Relaxed structures from a DFT study of these cases:
- Cu in place of one Mo atom 0.1 Å below the Mo/Si-terminated tetragonal MoSi2(110) surface
- Cu in place of one Mo atom 2.3 Å below the Mo/Si-terminated tetragonal MoSi2(110) surface
- Cu in place of one Mo atom 4.6 Å below the Mo/Si-terminated tetragonal MoSi2(110) surface

They can include metastable forms, forms that only their symmetry keeps from distorting, and reference structures, such as a clean host or a free molecule. Many lattices were held, and may come from another functional. Learned potentials proposed many of the starting structures, and made any amorphous part.

A slab (1 Cu, 17 Mo and 36 Si atoms), relaxed in rev-vdW-DF2 with the first 18 atoms held:
54
Lattice="7.8727 0 0 -3.9298 6.8142 0 0 0 24.9" pbc="T T F"
Si -0.647 1.121 5.5
Mo 1.969 1.136 5.5
Si 4.585 1.15 5.5
Mo -1.965 3.407 5.5
Si 0.651 3.421 5.5
Si 3.292 3.393 5.5
Si -3.283 5.693 5.5
Si -0.642 5.664 5.5
Mo 1.974 5.678 5.5
Mo 0 0 7.773
Si 2.616 0.014 7.773
Si -1.318 2.286 7.773
Si 1.322 2.257 7.773
Mo 3.938 2.271 7.773
Si -2.612 4.529 7.773
Mo 0.004 4.543 7.773
Si 2.62 4.557 7.773
Si 1.327 6.8 7.773
Si -0.645 1.123 10.047
Mo 1.966 1.134 10.043
Si 4.587 1.147 10.039
Mo -1.962 3.409 10.043
Si 0.65 3.42 10.047
Si 3.29 3.395 10.039
Si -3.281 5.693 10.047
Si -0.644 5.664 10.047
Mo 1.974 5.678 10.043
Mo 0.004 0.002 12.326
Si 2.621 0.008 12.318
Si 1.32 2.264 12.318
Mo 3.939 2.271 12.299
Si 6.557 2.278 12.318
Mo 0.001 4.541 12.326
Si 5.256 4.535 12.318
Si 2.617 4.562 12.317
Si 1.33 6.795 12.317
Si 4.595 1.133 14.526
Si 3.282 3.41 14.526
Si -0.635 1.123 14.628
Mo 1.993 1.149 14.569
Si 0.64 3.419 14.628
Mo 5.884 3.393 14.569
Si -3.275 5.702 14.628
Si -0.65 5.655 14.628
Mo 1.974 5.678 14.628
Cu 3.938 2.271 16.565
Mo 0.038 0.022 16.775
Mo -0.033 4.521 16.775
Si 2.6 0.007 16.889
Si 1.31 2.246 16.889
Si -1.302 2.297 16.889
Si -2.595 4.535 16.889
Si 2.611 4.574 16.945
Si 1.336 6.786 16.945

A slab (1 Cu, 17 Mo and 36 Si atoms), relaxed in rev-vdW-DF2 with the first 18 atoms held:
54
Lattice="7.8727 0 0 -3.9298 6.8142 0 0 0 24.9" pbc="T T F"
Si -0.647 1.121 5.5
Mo 1.969 1.136 5.5
Si 4.585 1.15 5.5
Mo -1.965 3.407 5.5
Si 0.651 3.421 5.5
Si 3.292 3.393 5.5
Si -3.283 5.693 5.5
Si -0.642 5.664 5.5
Mo 1.974 5.678 5.5
Mo 0 0 7.773
Si 2.616 0.014 7.773
Si -1.318 2.286 7.773
Si 1.322 2.257 7.773
Mo 3.938 2.271 7.773
Si -2.612 4.529 7.773
Mo 0.004 4.543 7.773
Si 2.62 4.557 7.773
Si 1.327 6.8 7.773
Mo 1.975 1.139 10.04
Si 4.593 1.147 10.04
Mo -1.965 3.407 10.034
Si 0.65 3.414 10.04
Si 3.293 3.4 10.04
Si -0.649 5.667 10.04
Mo 1.969 5.676 10.04
Si -0.647 1.122 10.058
Si -3.283 5.692 10.058
Mo 0 0 12.314
Si 5.25 0.006 12.313
Si -1.323 2.296 12.338
Si 1.31 2.273 12.312
Mo 3.923 2.263 12.289
Si -2.605 4.518 12.338
Si 2.635 4.542 12.313
Mo 0.02 4.552 12.289
Si -1.306 6.809 12.312
Mo 1.946 1.122 14.548
Mo 1.998 5.692 14.548
Si -0.634 1.102 14.626
Si 4.561 1.146 14.6
Si 0.667 3.442 14.601
Si 3.276 3.373 14.6
Si -3.293 5.714 14.626
Si -0.617 5.668 14.601
Cu -1.962 3.409 14.651
Mo 3.966 2.287 16.726
Mo -0.021 4.528 16.727
Mo 0.001 0 16.769
Si 2.614 0.043 16.896
Si 1.347 2.241 16.897
Si 2.601 4.573 16.895
Si 1.331 6.774 16.896
Si -1.33 2.306 17.016
Si -2.599 4.508 17.017

A slab (1 Cu, 17 Mo and 36 Si atoms), relaxed in rev-vdW-DF2 with the first 18 atoms held:
54
Lattice="7.8727 0 0 -3.9298 6.8142 0 0 0 24.9" pbc="T T F"
Si -0.647 1.121 5.5
Mo 1.969 1.136 5.5
Si 4.585 1.15 5.5
Mo -1.965 3.407 5.5
Si 0.651 3.421 5.5
Si 3.292 3.393 5.5
Si -3.283 5.693 5.5
Si -0.642 5.664 5.5
Mo 1.974 5.678 5.5
Mo 0 0 7.773
Si 2.616 0.014 7.773
Si -1.318 2.286 7.773
Si 1.322 2.257 7.773
Mo 3.938 2.271 7.773
Si -2.612 4.529 7.773
Mo 0.004 4.543 7.773
Si 2.62 4.557 7.773
Si 1.327 6.8 7.773
Mo 1.957 1.128 10.026
Si 7.215 1.133 10.044
Mo -1.953 3.414 10.027
Si 0.662 3.409 10.044
Si -0.648 5.679 10.044
Mo 1.974 5.678 10.046
Si 4.595 5.677 10.044
Si 4.578 1.163 10.053
Si 3.299 3.38 10.053
Si 2.594 0.012 12.32
Si 1.31 2.239 12.32
Si -1.306 2.303 12.32
Si -2.591 4.53 12.32
Mo 0.024 4.554 12.301
Si 2.607 4.579 12.325
Si 1.339 6.778 12.325
Mo 3.923 6.803 12.301
Cu 3.938 2.272 12.447
Si -0.646 1.128 14.62
Mo 1.97 1.136 14.56
Si 0.65 3.415 14.62
Mo 5.907 3.406 14.56
Si -3.277 5.69 14.62
Si -0.648 5.667 14.62
Mo 1.973 5.678 14.556
Si 4.586 1.148 14.678
Si 3.291 3.394 14.678
Mo 0.014 0.008 16.755
Mo 3.938 2.271 16.788
Mo -0.01 4.534 16.755
Si 2.606 0.029 16.896
Si 1.331 2.241 16.897
Si -1.326 2.301 16.896
Si -2.602 4.513 16.897
Si 2.604 4.585 16.89
Si 1.343 6.771 16.89
